Relaxed structures from a DFT study of interstitial Cl in amorphous InGaZnO4 (cooled at 3 K/ps)

They can include metastable forms and reference structures, such as a clean host or a free molecule. Learned potentials proposed many of the starting structures, and made any amorphous part.

A periodic cell (ClGa24In24O96Zn24, charge -1), relaxed in r2SCAN:
169
Lattice="12.8775 0 0 0 12.8775 0 0 0 12.8775" pbc="T T T"
O 5.49 1.557 0.353
O 5.305 4.446 0.418
O 10.697 10.722 0.507
O 9.987 1.122 0.645
O 8.402 8.991 0.644
O 11.163 7.253 0.652
O 1.279 10.13 0.747
Zn 11.742 0.614 0.941
Zn 9.224 12.14 0.949
In 3.292 4.751 1.018
O 5.9 8.502 1.072
In 3.43 11.169 1.093
Zn 10.299 8.92 1.199
O 9.722 4.516 1.275
Ga 7.674 7.323 1.272
In 2.209 8.218 1.44
Zn 12.441 10.748 1.354
O 5.531 11.632 1.422
O 0.619 1.294 1.503
O 3.559 6.674 1.743
Ga 6.054 0.536 1.758
In 8.798 2.548 1.759
In 7.013 10.23 1.798
O 1.436 4.223 1.853
Ga 10.524 6.039 1.869
O 7.803 0.689 2.221
Zn 6.072 4.699 2.214
O 9.249 7.312 2.504
O 6.701 6.474 2.621
O 0.736 7.487 2.622
O 3.584 9.385 2.629
O 8.746 11.082 2.566
O 11.841 12.285 2.626
Ga 0.934 2.681 2.682
O 7.145 3.312 2.805
O 11.569 9.459 2.779
O 2.559 11.979 2.762
Zn 0.624 5.597 2.947
In 4.999 7.752 2.898
Zn 0.844 12.691 2.974
O 4.234 4.255 3.08
O 11.58 5.471 3.236
O 5.152 1.05 3.286
Ga 4.188 2.523 3.625
O 2.385 2.09 3.728
O 9.811 2.656 3.734
Ga 12.827 8.605 3.79
O 6.673 9.053 3.77
In 10.519 10.962 3.752
O 12.434 2.724 3.917
Zn 8.115 12.655 3.871
Zn 11.13 1.195 4.179
Ga 10.864 4.158 4.314
In 8.466 7.907 4.289
In 2.949 10.672 4.287
Zn 3.474 5.337 4.599
O 1.585 5.517 4.629
O 1.056 9.886 4.592
O 6.53 11.747 4.568
In 7.873 3.345 4.689
O 9.848 12.675 4.75
O 4.657 6.958 4.847
O 0.714 0.138 4.891
O 9.211 4.936 4.939
O 9.447 9.606 5.008
Ga 6.168 10.109 5.241
Ga 2.263 1.103 5.322
In 5.614 0.509 5.408
O 4.43 2.26 5.504
O 12.459 7.858 5.453
O 3.471 12.551 5.5
O 7.602 1.453 5.555
O 6.304 4.526 5.657
O 4.346 9.92 5.691
Ga 0.971 6.675 5.84
Zn 12.811 2.728 5.968
O 11.751 4.308 5.966
Ga 6.003 6.321 5.991
O 7.708 7.134 6.031
O 11.787 10.678 6.198
O 11.337 1.345 6.331
Ga 0.51 9.437 6.409
O 3.671 4.825 6.523
O 1.999 8.057 6.547
Ga 5.004 3.593 6.635
Zn 3.905 8.166 6.58
Ga 10.007 10.275 6.634
In 9.295 0.915 6.731
O 1.518 2.029 6.722
Zn 8.788 5.459 6.686
In 12.608 12.582 6.665
O 6.925 9.9 6.913
O 1.455 11.027 7.209
In 3.487 11.741 7.446
O 5.686 12.693 7.436
O 0.668 5.811 7.493
O 5.377 7.218 7.49
O 9.465 11.842 7.515
Ga 11.8 5.094 7.604
Zn 7.739 8.32 7.713
O 10.248 6.037 7.892
O 9.583 9.035 7.888
Zn 2.428 4.793 7.95
O 8.971 2.571 8.074
O 5.672 2.913 8.166
O 7.575 5.156 8.192
Ga 6.287 11.069 8.19
O 12.831 8.913 8.255
O 0.168 0.222 8.725
O 3.276 0.485 8.73
Zn 1.694 1.576 8.699
Zn 0.999 7.361 8.754
O 4.592 10.562 8.758
O 11.885 3.781 8.899
Ga 7.234 3.537 9.146
In 0.573 10.932 9.121
In 5.287 1.081 9.204
Ga 10.183 3.186 9.279
O 1.989 3.435 9.287
Ga 9.058 6.151 9.372
In 5.65 6.309 9.364
Cl 2.988 8.297 9.393
In 11.003 8.85 9.41
Ga 9.339 11.419 9.379
O 7.473 11.535 9.45
O 3.716 5.381 9.457
O 7.631 7.427 9.501
O 11.449 10.988 9.532
O 9.878 0.065 10.23
O 7.076 1.937 10.211
O 9.123 4.489 10.18
O 0.693 6.183 10.278
Ga 3.457 3.826 10.445
In 11.853 0.746 10.464
O 6.231 4.568 10.501
O 10.221 7.216 10.512
Zn 3.818 10.935 10.546
O 9.496 9.967 10.635
In 0.382 4.029 10.68
O 1.852 10.805 10.674
O 4.328 2.292 10.879
O 10.51 2.415 10.932
O 5.086 12.462 10.863
O 0.603 1.968 11.077
Zn 2.726 6.518 11.078
O 12.423 9.044 11.258
O 6.473 9.518 11.311
Zn 6.77 11.421 11.296
O 4.867 7.036 11.402
In 8.291 8.437 11.363
In 8.667 1.182 11.517
Zn 11.209 10.805 11.56
In 12.194 6.926 11.755
Ga 1.314 9.481 11.834
O 2.562 4.614 11.894
Ga 4.344 0.811 12.041
Zn 6.22 3.02 12.016
O 11.847 4.854 11.979
In 9.872 4.181 12.128
Zn 6.161 5.717 12.136
Ga 5.154 8.668 12.227
O 12.426 12.499 12.173
O 1.693 7.706 12.338
O 3.745 9.854 12.314
Zn 1.219 0.767 12.47
O 7.846 6.568 12.477
O 7.873 12.377 12.467
O 8.13 2.953 12.603
O 2.919 12.869 12.766

A periodic cell (ClGa24In24O96Zn24, charge -1), relaxed in HSE06:
169
Lattice="12.8775 0 0 0 12.8775 0 0 0 12.8775" pbc="T T T"
O 5.484 1.545 0.354
O 5.298 4.448 0.419
O 10.69 10.712 0.5
O 11.14 7.23 0.648
O 9.99 1.125 0.65
O 8.394 8.991 0.655
O 1.278 10.121 0.74
Zn 11.744 0.602 0.943
Zn 9.209 12.148 0.93
In 3.294 4.761 1.032
O 5.891 8.519 1.073
In 3.431 11.174 1.085
Zn 10.295 8.907 1.189
O 9.716 4.503 1.25
Ga 7.662 7.332 1.274
Zn 12.437 10.73 1.341
In 2.205 8.217 1.445
O 5.528 11.632 1.442
O 0.621 1.307 1.512
Ga 6.049 0.535 1.763
In 8.801 2.541 1.754
O 3.547 6.673 1.759
In 7.003 10.23 1.79
O 1.451 4.231 1.879
Ga 10.498 6.023 1.869
O 7.795 0.699 2.221
Zn 6.066 4.689 2.22
O 9.226 7.293 2.522
O 8.725 11.092 2.55
O 6.669 6.478 2.59
O 0.729 7.509 2.625
O 3.578 9.374 2.621
O 11.859 12.261 2.602
Ga 0.941 2.688 2.69
O 7.175 3.329 2.806
O 11.56 9.456 2.785
O 2.56 11.954 2.757
In 4.993 7.753 2.89
Zn 0.617 5.616 2.96
Zn 0.854 12.701 2.973
O 4.233 4.239 3.087
O 11.568 5.449 3.22
O 5.159 1.057 3.293
Ga 4.184 2.515 3.641
O 2.385 2.078 3.74
O 9.825 2.647 3.717
In 10.498 10.974 3.698
Ga 12.828 8.623 3.8
O 6.686 9.065 3.763
O 12.444 2.721 3.922
Zn 8.112 12.669 3.873
Zn 11.128 1.195 4.191
Ga 10.875 4.143 4.317
In 8.479 7.964 4.288
In 2.95 10.656 4.276
Zn 3.479 5.341 4.604
O 1.594 5.559 4.634
O 1.062 9.893 4.603
O 6.538 11.758 4.593
In 7.883 3.33 4.684
O 9.857 12.657 4.736
O 4.68 6.954 4.84
O 0.703 0.129 4.891
O 9.226 4.881 4.963
O 9.48 9.632 5.002
Ga 6.164 10.115 5.232
Ga 2.251 1.08 5.321
In 5.618 0.511 5.415
O 4.457 2.259 5.509
O 12.472 7.874 5.46
O 3.468 12.545 5.51
O 7.62 1.447 5.551
O 4.351 9.902 5.646
O 6.324 4.526 5.665
Ga 0.981 6.698 5.857
Zn 12.806 2.715 5.966
O 11.772 4.312 5.965
Ga 6.027 6.322 5.978
O 7.728 7.141 6.005
O 11.335 1.327 6.325
O 11.818 10.688 6.255
Ga 0.523 9.445 6.423
O 3.669 4.803 6.522
O 2.01 8.077 6.547
Ga 5.02 3.597 6.633
Zn 3.921 8.165 6.567
Ga 10.035 10.3 6.63
In 9.302 0.911 6.73
O 1.5 1.986 6.726
Zn 8.809 5.471 6.681
In 12.622 12.59 6.675
O 6.897 9.897 6.912
O 1.461 11.041 7.235
O 5.678 12.712 7.442
O 0.674 5.827 7.504
O 5.387 7.188 7.485
In 3.468 11.782 7.463
O 9.474 11.854 7.52
Ga 11.811 5.1 7.599
Zn 7.754 8.331 7.705
O 10.262 6.039 7.895
O 9.592 9.052 7.869
Zn 2.444 4.806 7.965
O 8.994 2.538 8.073
O 5.678 2.923 8.168
O 7.613 5.144 8.196
Ga 6.268 11.08 8.177
O 12.832 8.909 8.269
O 0.149 0.214 8.74
O 3.279 0.515 8.738
Zn 1.68 1.581 8.711
O 4.57 10.585 8.739
Zn 0.994 7.363 8.786
O 11.881 3.79 8.894
In 0.555 10.924 9.121
In 5.283 1.102 9.203
Ga 7.225 3.549 9.156
Ga 10.184 3.188 9.268
O 1.982 3.446 9.301
Ga 9.052 6.136 9.366
In 5.641 6.323 9.372
Cl 3.007 8.275 9.382
In 10.991 8.846 9.395
Ga 9.332 11.411 9.376
O 7.47 11.527 9.428
O 3.723 5.375 9.474
O 7.633 7.423 9.491
O 11.443 10.963 9.536
O 7.078 1.943 10.202
O 9.141 4.483 10.186
O 9.892 0.009 10.294
O 0.673 6.183 10.307
In 11.851 0.739 10.48
Ga 3.442 3.83 10.464
O 6.246 4.593 10.495
O 10.222 7.213 10.49
Zn 3.804 10.937 10.541
O 9.481 9.942 10.616
In 0.365 4.031 10.668
O 1.834 10.766 10.659
O 5.078 12.478 10.844
O 4.333 2.306 10.887
O 10.499 2.389 10.907
O 0.587 1.979 11.077
Zn 2.726 6.521 11.094
O 12.405 9.013 11.27
O 6.482 9.524 11.316
Zn 6.76 11.431 11.272
O 4.88 7.057 11.394
In 8.273 8.434 11.357
In 8.655 1.173 11.503
Zn 11.178 10.799 11.55
In 12.121 6.906 11.73
Ga 1.287 9.465 11.835
O 2.575 4.622 11.916
Ga 4.346 0.814 12.033
Zn 6.217 3.019 12.029
O 11.83 4.834 11.961
In 9.88 4.132 12.122
Zn 6.15 5.725 12.138
Ga 5.158 8.684 12.226
O 12.433 12.504 12.177
O 1.745 7.729 12.344
O 3.779 9.894 12.31
Zn 1.217 0.783 12.48
O 7.825 6.599 12.475
O 7.856 12.386 12.455
O 8.135 2.929 12.595
O 2.922 12.876 12.759
